Relaxed surfaces of SrCa4O5 (R-3m)

Miller indices refer to the conventional cell with roughly a = 3.4 Å, c = 42.1 Å. A slab's termination, or an adsorbate's site, needn't be the most stable one. Unless it was free, the lattice is the bulk crystal's, which may come from another functional.

A (1 0 -1 10) slab (20 Ca, 25 O and 5 Sr atoms), relaxed in r2SCAN+rVV10:
50
Lattice="3.4288 0 0 0 17.1715 0 0 0 25.268" pbc="T T F"
Sr 1.714 5.133 7.604
O 0 7.016 7.696
O 0 3.317 7.814
Ca 1.714 8.736 7.775
Ca 1.714 1.649 7.874
O 0 10.428 7.854
Ca 1.714 12.118 7.876
O 0 13.793 7.92
Ca 1.714 15.473 7.905
O 0 17.145 7.916
Sr 0 6.88 10.139
O 1.714 8.737 10.12
O 1.714 1.695 10.216
Ca 0 3.395 10.187
O 1.714 5.058 10.151
Ca 0 10.423 10.193
O 1.714 12.115 10.228
Ca 0 0.005 10.253
Ca 0 13.799 10.259
O 1.714 15.486 10.252
O 0 0.027 12.634
Ca 1.714 1.724 12.614
O 0 3.413 12.606
Ca 1.714 5.096 12.628
Sr 1.714 8.613 12.634
O 0 10.454 12.601
Ca 1.714 12.13 12.64
O 0 6.772 12.667
O 0 13.813 12.662
Ca 1.714 15.502 12.654
Ca 0 0.05 15.015
O 1.714 1.74 15.016
Ca 0 3.427 15.009
O 1.714 5.111 15.04
Ca 0 6.803 15.075
O 1.714 8.489 15.148
Sr 0 10.346 15.129
O 1.714 12.168 15.117
Ca 0 13.831 15.081
O 1.714 15.531 15.052
O 0 3.433 17.348
O 0 0.081 17.352
Ca 1.714 1.753 17.363
Ca 1.714 5.108 17.392
O 0 6.798 17.414
Ca 1.714 15.577 17.394
Ca 1.714 8.49 17.493
O 0 13.909 17.454
O 0 10.21 17.572
Sr 1.714 12.093 17.664

A (10-17) slab (32 Ca, 40 O and 8 Sr atoms), relaxed in r2SCAN+rVV10:
80
Lattice="6.8577 0 0 -1.7144 15.649 0 0 0 26.0502" pbc="T T F"
Sr 0 0.561 7.325
O 1.576 2.105 7.882
O 5.282 2.105 7.882
Ca 3.429 3.511 8.184
Ca 0 3.714 8.298
O 1.73 5.285 8.62
O 5.128 5.285 8.619
Ca 0 6.898 8.885
Ca 3.429 6.856 8.871
O 1.712 8.533 9.174
O 5.145 8.533 9.175
Ca -0.002 10.16 9.403
Ca 3.43 10.15 9.4
O 5.143 15.125 9.57
O 1.713 11.807 9.651
O 5.144 11.805 9.665
Ca 0.018 13.445 9.876
Ca 3.411 13.442 9.876
Sr 1.753 1.261 10.17
Sr 5.105 1.26 10.17
O 1.715 15.03 10.174
O 3.429 3.122 10.525
O 0 3.153 10.598
Ca 1.721 4.784 10.891
Ca 5.136 4.783 10.891
O -0.001 6.483 11.191
O 3.429 6.475 11.216
Ca 1.713 8.13 11.47
Ca 5.145 8.13 11.47
O 0.004 9.804 11.724
O 3.424 9.809 11.714
Ca 1.715 11.47 11.976
Ca 5.143 11.467 11.976
O 3.455 13.149 12.196
O -0.026 13.15 12.195
Ca 1.714 14.821 12.484
Ca 5.143 14.816 12.546
O 1.686 0.795 12.734
O 5.172 0.795 12.734
Sr 0 2.638 13.024
Sr 3.429 2.621 13.026
O 1.743 4.464 13.316
O 5.115 4.464 13.316
Ca 3.429 6.092 13.504
Ca 0 6.087 13.566
O 1.741 7.758 13.855
O 5.117 7.759 13.854
Ca -0.001 9.438 14.074
Ca 3.429 9.441 14.074
O 1.71 11.104 14.327
O 5.148 11.099 14.336
Ca 0.001 12.778 14.58
Ca 3.427 12.778 14.58
O 5.143 14.433 14.834
O 1.715 14.425 14.859
Ca 1.707 0.476 15.159
Ca 5.15 0.476 15.159
O 0 2.137 15.525
O 3.429 2.106 15.453
Sr 1.676 3.998 15.88
Sr 5.182 3.999 15.88
O 0 5.878 15.876
Ca 1.696 7.463 16.174
Ca 5.161 7.466 16.174
O 0.001 9.101 16.399
O 3.428 9.103 16.385
O 3.429 5.783 16.48
Ca 1.716 10.748 16.647
Ca 5.142 10.758 16.65
O 0.002 12.375 16.876
O 3.427 12.375 16.876
Ca 1.714 14.01 17.166
Ca 5.143 14.052 17.179
O -0.016 15.623 17.43
O 3.445 15.623 17.431
Ca 3.429 1.545 17.752
Ca 0 1.748 17.866
O 1.853 3.154 18.169
O 5.005 3.154 18.169
Sr 3.429 4.698 18.725

A (1 0 -1 10) slab (32 Ca, 40 O and 8 Sr atoms), relaxed in r2SCAN+rVV10 with the first 26 atoms held:
80
Lattice="3.4288 0 0 0 17.1715 0 0 0 32.5475" pbc="T T F"
O 0 3.404 12.674
Ca 1.714 5.093 12.695
O 0 6.781 12.715
Ca 0 0.051 15.04
O 1.714 12.157 14.979
Ca 0 13.845 15
O 1.714 15.533 15.02
O 1.714 1.739 15.06
Ca 0 3.427 15.081
O 1.714 5.116 15.101
Ca 0 6.804 15.121
O 1.714 8.493 15.142
Sr 0 10.325 15.06
O 0 0.074 17.447
O 0 13.868 17.406
Ca 1.714 15.557 17.426
Ca 1.714 1.762 17.467
O 0 3.451 17.487
Ca 1.714 5.139 17.507
O 0 6.828 17.527
Ca 1.714 8.516 17.548
Sr 1.714 12.036 17.487
O 0 10.204 17.568
O 1.714 15.58 19.832
Ca 0 0.097 19.853
O 1.714 1.785 19.873
Sr 1.714 5.129 7.639
O 0 7.002 7.719
Ca 1.714 8.724 7.774
O 0 10.42 7.834
Ca 1.714 12.118 7.849
Ca 1.714 1.662 7.903
O 0 3.324 7.858
O 0 13.803 7.895
Ca 1.714 15.488 7.896
O 0 17.162 7.927
O 1.714 8.727 10.113
O 1.714 1.704 10.249
Ca 0 3.398 10.234
O 1.714 5.056 10.202
Sr 0 6.872 10.165
Ca 0 10.418 10.169
O 1.714 12.116 10.189
Ca 0 13.806 10.229
O 1.714 15.498 10.238
Ca 0 0.015 10.263
Sr 1.714 8.601 12.624
O 0 10.441 12.563
Ca 1.714 12.129 12.588
O 0 13.825 12.615
Ca 1.714 15.515 12.633
O 0 0.034 12.653
Ca 1.714 1.726 12.656
Ca 0 3.463 19.891
O 1.714 5.155 19.895
Ca 0 6.846 19.915
O 1.714 8.536 19.933
Sr 0 13.76 19.923
Ca 0 10.232 19.959
O 1.714 11.92 19.984
O 0 0.134 22.345
Ca 1.714 1.791 22.313
O 0 3.486 22.299
Ca 1.714 5.174 22.284
O 0 6.863 22.31
Ca 1.714 8.555 22.318
O 0 10.246 22.358
Ca 1.714 11.943 22.379
O 0 13.634 22.434
Sr 1.714 15.489 22.382
Ca 0 3.528 24.644
O 1.714 5.199 24.62
O 1.714 1.865 24.689
Ca 0 6.873 24.651
O 1.714 8.558 24.652
Ca 0 10.243 24.698
O 1.714 11.941 24.713
Ca 0 13.637 24.773
O 1.714 15.359 24.829
Sr 0 0.06 24.908
